Relaxed structures from a DFT study of these cases:
- perovskite BaTiO3 with 1 Sn for Ti in 8 formula units; stress-free
- perovskite BaSnO3; stress-free

They can include metastable forms, forms that only their symmetry keeps from distorting, and reference structures, such as a clean host or a free molecule. Many lattices were held, and may come from another functional. Learned potentials proposed many of the starting structures, and made any amorphous part.

A crystal, started in the perovskite structure (8 Ba, 24 O, 1 Sn and 7 Ti atoms), loosely relaxed in PBEsol with the lattice free:
40
Lattice="8.0291 -0.0094 0.0009 -0.0094 8.0219 -0.0039 0.0009 -0.0039 7.991" pbc="T T T"
O 2.004 6.054 0.024
Ba 3.985 0.058 0.07
Ba 7.965 0.058 0.077
O 2.007 2.034 0.121
O 6.014 2.03 0.119
Ba 3.977 4.102 0.06
Ba 7.963 4.088 0.068
O 6.022 6.038 0.1
Ti 5.914 2.131 1.994
O 2.002 4.017 2.043
Ti 5.922 6.134 2.002
O 1.999 8.011 2.041
O 0.025 2.041 2.072
O 4.056 2.035 2.073
Ti 1.891 2.149 2.056
O 6.021 4.011 2.08
O 0.023 6.048 2.054
O 4.05 6.043 2.054
Ti 1.899 6.153 2.119
O 6.017 8.009 2.078
Ba 3.985 0.058 4.03
Ba 7.968 0.056 4.047
O 2.009 2.034 3.993
Ba 3.977 4.103 4.03
Ba 7.972 4.096 4.042
O 2.005 6.053 4.004
O 6.015 2.029 4.098
O 6.023 6.037 4.086
Ti 5.995 2.143 5.98
O 2.005 4.115 6.034
Ti 5.909 6.146 5.996
O 2 8.002 6.033
O 4.063 2.032 6.072
O 7.954 2.027 6.074
Sn 1.987 2.054 6.051
O 6.012 4.009 6.072
O 4.054 6.049 6.052
O 0.022 6.054 6.054
Ti 1.886 6.07 6.123
O 6.008 8.003 6.072

A crystal, started in the perovskite structure (Ba8SnTi7O24), relaxed in PBEsol with the lattice free:
{"group": "R3m", "cell": {"a": 11.324, "c": 13.912}, "sites": [["Ba", "3a", 0, 0, 0.0009], ["Ba", "3a", 0, 0, 0.4975], ["Ba", "9b", 0.0021, 0.501, 0.9982], ["Ba", "9b", 0.168, 0.336, 0.8324], ["O", "9b", 0.082, 0.1639, 0.1726], ["O", "9b", 0.0864, 0.1729, 0.6678], ["O", "9b", 0.1685, 0.0842, 0.3388], ["O", "9b", 0.1707, 0.0854, 0.8396], ["O", "18c", 0.0023, 0.2515, 0.5049], ["O", "18c", 0.0036, 0.2514, 0.0057], ["Sn", "3a", 0, 0, 0.7519], ["Ti", "3a", 0, 0, 0.2432], ["Ti", "9b", 0.0006, 0.5003, 0.7418], ["Ti", "9b", 0.0071, 0.5036, 0.2441]]}

A crystal, started in the perovskite structure (Ba8SnTi7O24), relaxed in r2SCAN+rVV10 with the lattice free:
{"group": "R3m", "cell": {"a": 11.36, "c": 13.959}, "sites": [["Ba", "3a", 0, 0, 0.0007], ["Ba", "3a", 0, 0, 0.4979], ["Ba", "9b", 0.0018, 0.5009, 0.9985], ["Ba", "9b", 0.1678, 0.3357, 0.8325], ["O", "9b", 0.0817, 0.1635, 0.1727], ["O", "9b", 0.0862, 0.1723, 0.6678], ["O", "9b", 0.169, 0.0845, 0.339], ["O", "9b", 0.1704, 0.0852, 0.8391], ["O", "18c", 0.0029, 0.2518, 0.5051], ["O", "18c", 0.004, 0.2516, 0.0057], ["Sn", "3a", 0, 0, 0.7518], ["Ti", "3a", 0, 0, 0.2429], ["Ti", "9b", 0.0006, 0.5003, 0.7415], ["Ti", "9b", 0.0072, 0.5036, 0.2439]]}

A crystal, started in the perovskite structure (Ba8SnTi7O24), relaxed in LDA with the lattice free:
{"group": "R3m", "cell": {"a": 11.213, "c": 13.756}, "sites": [["Ba", "3a", 0, 0, 0.0016], ["Ba", "3a", 0, 0, 0.4979], ["Ba", "9b", 0.0022, 0.5011, 0.9987], ["Ba", "9b", 0.168, 0.3361, 0.8331], ["O", "9b", 0.0823, 0.1647, 0.1717], ["O", "9b", 0.0863, 0.1727, 0.6674], ["O", "9b", 0.1677, 0.0839, 0.3379], ["O", "9b", 0.1709, 0.0855, 0.8393], ["O", "18c", 0.0015, 0.251, 0.5041], ["O", "18c", 0.0028, 0.251, 0.0049], ["Sn", "3a", 0, 0, 0.752], ["Ti", "3a", 0, 0, 0.2452], ["Ti", "9b", 0.0007, 0.5004, 0.7438], ["Ti", "9b", 0.0059, 0.5029, 0.2456]]}
